Relaxed structures from a DFT study of an adlayer of SiCl on Mo(321)

They can include metastable forms and reference structures, such as a clean host or a free molecule. Learned potentials proposed many of the starting structures, and made any amorphous part.

A slab (Cl13Mo66Si13), relaxed in rev-vdW-DF2 with the first 30 atoms held:
92
Lattice="9.9571 0 0 -1.9914 11.1768 0 0 0 27.5" pbc="T T F"
Mo 0 0 6
Mo 7.966 1.863 6
Mo 5.974 3.726 6
Mo 3.983 5.588 6
Mo 1.991 7.451 6
Mo 0 9.314 6
Mo 2.987 0.532 6.841
Mo 0.996 2.395 6.841
Mo 8.961 4.258 6.841
Mo 6.97 6.121 6.841
Mo 4.978 7.983 6.841
Mo 2.987 9.846 6.841
Mo 5.974 1.065 7.683
Mo 3.983 2.927 7.683
Mo 1.991 4.79 7.683
Mo 0 6.653 7.683
Mo 7.966 8.516 7.683
Mo 5.974 10.379 7.683
Mo 8.961 1.597 8.525
Mo 6.97 3.46 8.525
Mo 4.978 5.322 8.525
Mo 2.987 7.185 8.525
Mo 0.996 9.048 8.525
Mo -0.996 10.911 8.525
Mo 3.983 0.266 9.366
Mo 1.991 2.129 9.366
Mo 0 3.992 9.366
Mo 7.966 5.854 9.366
Mo 5.974 7.717 9.366
Mo 3.983 9.58 9.366
Mo 6.971 0.793 10.169
Mo 4.965 2.687 10.195
Mo 2.996 4.538 10.221
Mo 0.99 6.373 10.19
Mo -0.986 8.237 10.201
Mo 6.974 10.103 10.204
Mo 0.03 1.333 11.04
Mo 8.002 3.181 11.006
Mo 2.035 8.759 11.025
Mo 0.026 10.658 11.02
Mo 6.01 5.054 11.109
Mo 4.02 6.888 11.067
Mo 3.02 11.159 11.844
Mo 2.981 1.898 11.89
Mo 1.009 3.701 11.909
Mo 6.995 7.437 11.928
Mo 4.996 9.287 11.887
Mo -0.977 5.582 11.953
Mo 5.974 2.332 12.597
Mo 7.978 9.839 12.649
Mo 7.955 0.477 12.685
Mo 1.958 6.1 12.707
Mo 0.058 7.993 12.682
Mo 4.017 4.221 12.877
Mo 1.104 10.386 13.448
Mo 8.98 2.871 13.526
Mo 3.053 8.492 13.51
Mo 1.09 0.993 13.627
Mo 7.007 4.618 13.591
Mo 5.091 6.659 13.667
Mo 3.985 1.596 14.4
Mo -0.045 5.46 14.407
Mo 1.809 3.487 14.503
Mo 8.064 7.441 14.511
Mo 5.909 9.111 14.534
Mo 3.942 10.956 14.461
Si -0.73 9.619 14.827
Si 9.101 0.241 14.923
Si 7.008 2.098 14.898
Si 3.011 5.874 14.852
Si 5.086 3.604 15.177
Si 1.618 9.002 15.493
Cl 6.642 5.89 15.558
Si 4.11 7.981 15.758
Si -0.31 2.907 15.916
Si 2.172 1.575 16.039
Si 0.13 7.352 16.114
Si 5.433 10.635 16.443
Si 4.799 0.65 16.545
Cl 2.238 4.869 16.625
Si 7.373 8.498 16.684
Cl 9.058 4.738 16.892
Cl 5.099 4.261 17.193
Cl 1.837 10.07 17.535
Cl 8.972 1.879 17.663
Cl 3.757 7.503 17.74
Cl -1.448 9.995 17.668
Cl 2.088 1.668 18.12
Cl 0.33 7.235 18.211
Cl 6.916 7.309 18.33
Cl 5.367 1.482 18.351
Cl 5.405 10.328 18.487

A slab (Cl13Mo66Si13), relaxed in rev-vdW-DF2 with the first 30 atoms held:
92
Lattice="9.9571 0 0 -1.9914 11.1768 0 0 0 27.5" pbc="T T F"
Mo 0 0 6
Mo 7.966 1.863 6
Mo 5.974 3.726 6
Mo 3.983 5.588 6
Mo 1.991 7.451 6
Mo 0 9.314 6
Mo 2.987 0.532 6.841
Mo 0.996 2.395 6.841
Mo 8.961 4.258 6.841
Mo 6.97 6.121 6.841
Mo 4.978 7.983 6.841
Mo 2.987 9.846 6.841
Mo 5.974 1.065 7.683
Mo 3.983 2.927 7.683
Mo 1.991 4.79 7.683
Mo 0 6.653 7.683
Mo 7.966 8.516 7.683
Mo 5.974 10.379 7.683
Mo 8.961 1.597 8.525
Mo 6.97 3.46 8.525
Mo 4.978 5.322 8.525
Mo 2.987 7.185 8.525
Mo 0.996 9.048 8.525
Mo -0.996 10.911 8.525
Mo 3.983 0.266 9.366
Mo 1.991 2.129 9.366
Mo 0 3.992 9.366
Mo 7.966 5.854 9.366
Mo 5.974 7.717 9.366
Mo 3.983 9.58 9.366
Mo 6.955 0.782 10.193
Mo 4.974 2.659 10.185
Mo 3.009 4.535 10.215
Mo 1 6.397 10.185
Mo -0.985 8.247 10.208
Mo 6.968 10.106 10.194
Mo 0.025 1.317 11.034
Mo 7.989 3.18 11.017
Mo 6.036 5.053 11.07
Mo 4.024 6.918 11.067
Mo 2.024 8.779 11.054
Mo 0.028 10.661 11.051
Mo 1.015 3.705 11.835
Mo 2.997 1.853 11.884
Mo -0.983 5.567 11.902
Mo 6.996 7.459 11.889
Mo 4.979 9.275 11.946
Mo 2.997 11.147 11.918
Mo 7.963 0.484 12.615
Mo 5.983 2.395 12.65
Mo 4.06 4.194 12.727
Mo 1.978 6.1 12.684
Mo 0.082 7.997 12.709
Mo 7.957 9.801 12.674
Mo 8.991 2.925 13.514
Mo 1.024 0.987 13.648
Mo 7.049 4.779 13.606
Mo 5.139 6.574 13.569
Mo 2.986 8.466 13.636
Mo 1.017 10.364 13.573
Mo 1.943 3.485 14.284
Mo 0.079 5.35 14.379
Mo 8.176 7.209 14.389
Mo 3.974 1.616 14.491
Mo 4.014 11.08 14.504
Mo 5.891 9.146 14.623
Si 3.199 5.637 14.806
Si 8.947 0.239 14.857
Si 7.016 2.161 14.88
Si -1.017 9.603 14.977
Si 1.371 8.858 15.547
Si -0.063 3.135 15.811
Si 4.04 7.808 15.764
Si 3.928 3.584 15.936
Si 6.415 6.936 15.949
Si 1.971 1.543 15.986
Cl 6.55 3.807 16.278
Si -0.318 7.471 16.497
Si 4.87 0.561 16.625
Cl 1.108 5.804 16.592
Si 5.291 10.363 16.742
Cl -1.371 9.86 17.111
Cl 8.416 0.884 17.424
Cl 1.809 10.073 17.575
Cl 3.42 7.381 17.7
Cl -0.609 3.649 17.771
Cl 3.694 4.149 17.917
Cl 6.405 6.398 17.942
Cl 1.805 1.433 18.054
Cl 5.365 1.459 18.429
Cl -0.473 7.362 18.604
Cl 5.188 9.647 18.703

A slab (Cl13Mo66Si13), relaxed in rev-vdW-DF2 with the first 30 atoms held:
92
Lattice="9.9571 0 0 -1.9914 11.1768 0 0 0 27.5" pbc="T T F"
Mo 0 0 6
Mo 7.966 1.863 6
Mo 5.974 3.726 6
Mo 3.983 5.588 6
Mo 1.991 7.451 6
Mo 0 9.314 6
Mo 2.987 0.532 6.841
Mo 0.996 2.395 6.841
Mo 8.961 4.258 6.841
Mo 6.97 6.121 6.841
Mo 4.978 7.983 6.841
Mo 2.987 9.846 6.841
Mo 5.974 1.065 7.683
Mo 3.983 2.927 7.683
Mo 1.991 4.79 7.683
Mo 0 6.653 7.683
Mo 7.966 8.516 7.683
Mo 5.974 10.379 7.683
Mo 8.961 1.597 8.525
Mo 6.97 3.46 8.525
Mo 4.978 5.322 8.525
Mo 2.987 7.185 8.525
Mo 0.996 9.048 8.525
Mo -0.996 10.911 8.525
Mo 3.983 0.266 9.366
Mo 1.991 2.129 9.366
Mo 0 3.992 9.366
Mo 7.966 5.854 9.366
Mo 5.974 7.717 9.366
Mo 3.983 9.58 9.366
Mo 6.963 0.782 10.194
Mo 4.976 2.665 10.187
Mo 3.009 4.532 10.198
Mo 1.009 6.383 10.185
Mo -0.979 8.243 10.214
Mo 6.969 10.102 10.206
Mo 0.034 1.318 11.031
Mo 7.986 3.176 11.012
Mo 0.029 10.652 11.04
Mo 6.007 5.043 11.087
Mo 4.027 6.928 11.083
Mo 2.033 8.778 11.055
Mo 3.012 1.869 11.864
Mo 1.004 3.696 11.859
Mo 8.952 5.558 11.888
Mo 6.956 7.452 11.911
Mo 3.002 11.163 11.898
Mo 4.999 9.277 11.96
Mo 7.969 0.481 12.626
Mo 2.001 6.056 12.61
Mo 5.981 2.375 12.677
Mo 0.064 7.977 12.684
Mo 8.001 9.811 12.709
Mo 4.007 4.222 12.757
Mo 8.978 2.875 13.504
Mo 1.008 10.412 13.525
Mo 1.065 1.035 13.584
Mo 7.032 4.741 13.577
Mo 3.054 8.498 13.647
Mo 5.045 6.459 13.72
Mo 1.951 3.519 14.321
Mo 7.994 7.24 14.311
Mo -0.09 5.33 14.391
Mo 3.955 1.697 14.469
Mo 3.955 11.078 14.546
Mo 5.938 9.225 14.613
Si 9.067 0.257 14.838
Si 7.056 2.08 14.885
Si 1.741 6.893 14.902
Si -0.964 9.478 15.059
Si 4.587 4.01 15.315
Si 1.453 9.164 15.579
Si -0.081 2.897 15.786
Si 4.171 7.859 15.759
Si 2.054 1.583 16.026
Si 6.364 6.934 15.988
Si -0.299 7.295 16.127
Cl 1.824 5.078 16.207
Cl 6.809 3.697 16.363
Si 4.818 0.713 16.607
Si 5.318 10.495 16.729
Cl -1.39 9.942 17.14
Cl 4.189 4.318 17.422
Cl 8.385 0.983 17.565
Cl 3.353 7.372 17.61
Cl 1.764 10.055 17.593
Cl -0.426 3.749 17.693
Cl 6.539 6.536 18.004
Cl 1.919 1.563 18.108
Cl -0.079 7.075 18.181
Cl 5.278 1.478 18.468
Cl 5.111 9.673 18.642

A slab (Cl13Mo66Si13), relaxed in rev-vdW-DF2 with the first 30 atoms held:
92
Lattice="9.9571 0 0 -1.9914 11.1768 0 0 0 27.5" pbc="T T F"
Mo 0 0 6
Mo 7.966 1.863 6
Mo 5.974 3.726 6
Mo 3.983 5.588 6
Mo 1.991 7.451 6
Mo 0 9.314 6
Mo 2.987 0.532 6.841
Mo 0.996 2.395 6.841
Mo 8.961 4.258 6.841
Mo 6.97 6.121 6.841
Mo 4.978 7.983 6.841
Mo 2.987 9.846 6.841
Mo 5.974 1.065 7.683
Mo 3.983 2.927 7.683
Mo 1.991 4.79 7.683
Mo 0 6.653 7.683
Mo 7.966 8.516 7.683
Mo 5.974 10.379 7.683
Mo 8.961 1.597 8.525
Mo 6.97 3.46 8.525
Mo 4.978 5.322 8.525
Mo 2.987 7.185 8.525
Mo 0.996 9.048 8.525
Mo -0.996 10.911 8.525
Mo 3.983 0.266 9.366
Mo 1.991 2.129 9.366
Mo 0 3.992 9.366
Mo 7.966 5.854 9.366
Mo 5.974 7.717 9.366
Mo 3.983 9.58 9.366
Mo 6.958 0.79 10.208
Mo 4.983 2.658 10.199
Mo 2.989 4.519 10.176
Mo 1.01 6.38 10.23
Mo -0.978 8.251 10.201
Mo 6.977 10.117 10.199
Mo 7.986 3.17 11.032
Mo 4.008 6.909 11.046
Mo 2.03 8.798 11.048
Mo 0.027 1.328 11.054
Mo 6.011 5.044 11.055
Mo 0.032 10.658 11.078
Mo 6.986 7.462 11.841
Mo 4.995 0.011 11.933
Mo 2.999 1.827 11.912
Mo 1.015 3.677 11.877
Mo -0.976 5.553 11.868
Mo 5.015 9.303 11.911
Mo 3.949 4.212 12.64
Mo 7.971 0.497 12.651
Mo 5.972 2.379 12.725
Mo 1.997 6.101 12.715
Mo 0.073 7.973 12.675
Mo 7.994 9.809 12.711
Mo 5.018 6.631 13.52
Mo 3.016 8.519 13.521
Mo 8.974 2.915 13.578
Mo 7.006 4.772 13.551
Mo 1.015 10.369 13.616
Mo 1.034 0.993 13.657
Mo 2.007 3.461 14.344
Mo 0.003 5.285 14.309
Mo 8.045 7.187 14.251
Mo 5.955 9.078 14.545
Mo 4.073 11.011 14.531
Mo 4.02 1.614 14.691
Si 8.967 0.204 14.902
Si 4.758 4.51 14.905
Si 7.025 2.125 14.989
Si -0.98 9.407 15.054
Si 1.4 8.55 15.37
Si 4.016 7.743 15.615
Si -0.008 2.921 15.822
Si 6.367 6.596 15.803
Cl 1.906 5.241 15.934
Si 1.988 1.448 16.044
Si -0.278 7.12 16.113
Si 4.791 0.204 16.668
Si 4.532 3.123 16.666
Si 5.328 10.199 16.745
Cl 6.671 3.155 17.158
Cl -1.379 9.651 17.151
Cl 3.469 7.125 17.517
Cl 1.739 9.673 17.479
Cl 8.473 0.676 17.552
Cl -0.337 3.647 17.742
Cl 6.463 6.24 17.828
Cl 1.806 1.19 18.096
Cl -0.152 6.846 18.173
Cl 3.702 3.878 18.388
Cl 5.153 0.875 18.638
Cl 5.202 9.373 18.662

A slab (Cl14Mo66Si14), relaxed in rev-vdW-DF2 with the first 30 atoms held:
94
Lattice="9.9571 0 0 -1.9914 11.1768 0 0 0 27.5" pbc="T T F"
Mo 0 0 6
Mo 7.966 1.863 6
Mo 5.974 3.726 6
Mo 3.983 5.588 6
Mo 1.991 7.451 6
Mo 0 9.314 6
Mo 2.987 0.532 6.841
Mo 0.996 2.395 6.841
Mo 8.961 4.258 6.841
Mo 6.97 6.121 6.841
Mo 4.978 7.983 6.841
Mo 2.987 9.846 6.841
Mo 5.974 1.065 7.683
Mo 3.983 2.927 7.683
Mo 1.991 4.79 7.683
Mo 0 6.653 7.683
Mo 7.966 8.516 7.683
Mo 5.974 10.379 7.683
Mo 8.961 1.597 8.525
Mo 6.97 3.46 8.525
Mo 4.978 5.322 8.525
Mo 2.987 7.185 8.525
Mo 0.996 9.048 8.525
Mo -0.996 10.911 8.525
Mo 3.983 0.266 9.366
Mo 1.991 2.129 9.366
Mo 0 3.992 9.366
Mo 7.966 5.854 9.366
Mo 5.974 7.717 9.366
Mo 3.983 9.58 9.366
Mo -0.987 8.251 10.147
Mo 6.96 0.796 10.184
Mo 4.971 2.648 10.186
Mo 2.984 4.51 10.212
Mo 0.999 6.358 10.19
Mo 6.979 10.116 10.174
Mo 7.981 3.194 11.029
Mo 6.017 5.031 11.047
Mo 4.015 6.903 11.04
Mo 0.056 1.349 11.063
Mo 2.037 8.762 11.054
Mo 0.055 10.67 11.084
Mo -0.961 5.58 11.901
Mo 6.983 7.427 11.88
Mo 4.99 9.293 11.899
Mo 3.007 11.163 11.913
Mo 2.998 1.844 11.979
Mo 1.034 3.676 11.979
Mo 7.975 0.507 12.59
Mo 4.002 4.215 12.634
Mo 0.027 7.975 12.595
Mo 7.989 9.845 12.553
Mo 5.997 2.385 12.693
Mo 2 6.066 12.722
Mo 8.921 2.918 13.543
Mo 5.014 6.64 13.498
Mo 2.977 8.492 13.525
Mo 6.995 4.844 13.607
Mo 0.995 10.307 13.636
Mo 1.028 1.081 13.857
Mo 0.023 5.317 14.425
Mo 8.092 7.348 14.355
Mo 6.045 9.141 14.428
Mo 4.098 1.552 14.483
Mo 4.076 10.955 14.454
Si 8.732 0.416 14.969
Si 6.933 2.168 15.003
Si 4.957 4.099 14.955
Si -1.332 9.944 15.001
Mo 2.532 3.974 15.118
Si 0.682 8.044 15.073
Si 2.425 6.391 15.222
Si 0.297 2.984 15.61
Si 4.202 7.882 15.675
Si 6.31 6.568 15.763
Si 2.309 1.651 16.094
Si 4.688 0.111 16.596
Si 5.02 9.964 16.707
Cl 6.562 3.239 16.828
Cl -0.537 5.485 16.827
Si -0.961 7.607 16.842
Cl -1.371 9.82 17.228
Cl 1.743 9.613 17.434
Cl 8.223 0.364 17.486
Cl -0.471 2.758 17.51
Si 2.651 4.573 17.793
Cl 6.184 6.222 17.794
Cl 2.07 1.188 18.095
Cl 2.692 6.68 18.151
Cl 5.237 0.923 18.433
Cl 4.841 9.103 18.603
Cl 4.307 3.927 18.878
Cl -0.832 7.527 18.95
Cl 1.279 4.258 19.373

A slab (Cl14Mo66Si14), relaxed in rev-vdW-DF2 with the first 30 atoms held:
94
Lattice="9.9571 0 0 -1.9914 11.1768 0 0 0 27.5" pbc="T T F"
Mo 0 0 6
Mo 7.966 1.863 6
Mo 5.974 3.726 6
Mo 3.983 5.588 6
Mo 1.991 7.451 6
Mo 0 9.314 6
Mo 2.987 0.532 6.841
Mo 0.996 2.395 6.841
Mo 8.961 4.258 6.841
Mo 6.97 6.121 6.841
Mo 4.978 7.983 6.841
Mo 2.987 9.846 6.841
Mo 5.974 1.065 7.683
Mo 3.983 2.927 7.683
Mo 1.991 4.79 7.683
Mo 0 6.653 7.683
Mo 7.966 8.516 7.683
Mo 5.974 10.379 7.683
Mo 8.961 1.597 8.525
Mo 6.97 3.46 8.525
Mo 4.978 5.322 8.525
Mo 2.987 7.185 8.525
Mo 0.996 9.048 8.525
Mo -0.996 10.911 8.525
Mo 3.983 0.266 9.366
Mo 1.991 2.129 9.366
Mo 0 3.992 9.366
Mo 7.966 5.854 9.366
Mo 5.974 7.717 9.366
Mo 3.983 9.58 9.366
Mo 6.969 0.786 10.211
Mo 4.968 2.655 10.202
Mo 2.974 4.52 10.211
Mo 1.004 6.389 10.196
Mo -0.989 8.254 10.166
Mo 6.964 10.111 10.186
Mo 0.029 1.327 11.032
Mo 8.007 3.187 11.037
Mo 5.989 5.047 11.015
Mo 4.008 6.904 11.041
Mo 0.043 10.648 11.044
Mo 2.037 8.791 11.066
Mo -0.975 5.578 11.844
Mo 1.014 3.723 11.913
Mo 6.981 7.444 11.881
Mo 2.987 1.818 11.959
Mo 4.999 9.292 11.958
Mo 2.994 11.168 11.991
Mo 5.945 2.369 12.645
Mo 0.007 7.959 12.628
Mo 7.97 9.824 12.594
Mo 7.98 0.515 12.677
Mo 3.97 4.212 12.693
Mo 2.009 6.121 12.724
Mo 9.027 2.909 13.547
Mo 7.034 4.75 13.479
Mo 0.964 1.069 13.569
Mo 5.055 6.641 13.569
Mo 3.135 8.448 13.617
Mo 1 10.291 13.645
Mo -0.03 5.339 14.438
Mo 7.923 7.216 14.379
Mo 3.969 10.921 14.493
Mo 1.93 3.59 14.551
Mo 3.865 1.825 14.695
Mo 6.14 9.438 14.725
Si 7.028 2.157 14.817
Si 5.162 3.987 14.919
Si -1.12 9.464 14.882
Si 3.191 5.731 14.951
Si 0.836 7.669 14.967
Si 8.963 0.654 15.219
Si 2.082 0.44 15.661
Si 7.919 5.13 15.834
Si 5.878 7.239 15.813
Si 2.273 9.435 15.756
Cl 5.325 0.957 16.571
Si 0.939 4.683 16.72
Si 2.961 2.908 16.849
Cl 9.034 1.343 17.249
Cl -0.663 10.269 17.179
Si 6.172 9.595 17.294
Cl 2.044 6.308 17.55
Cl 7.271 4.442 17.652
Cl 5.178 7.097 17.799
Cl 2.209 9.366 17.812
Cl 4.247 4.036 18.035
Cl 2.364 1.652 18.424
Cl 0.234 4.072 18.583
Cl 4.942 10.535 18.709
Cl -1.022 7.461 18.77
Si 7.465 8.841 19.231
Cl -1.632 10.43 20.231
Cl 6.284 7.951 20.671
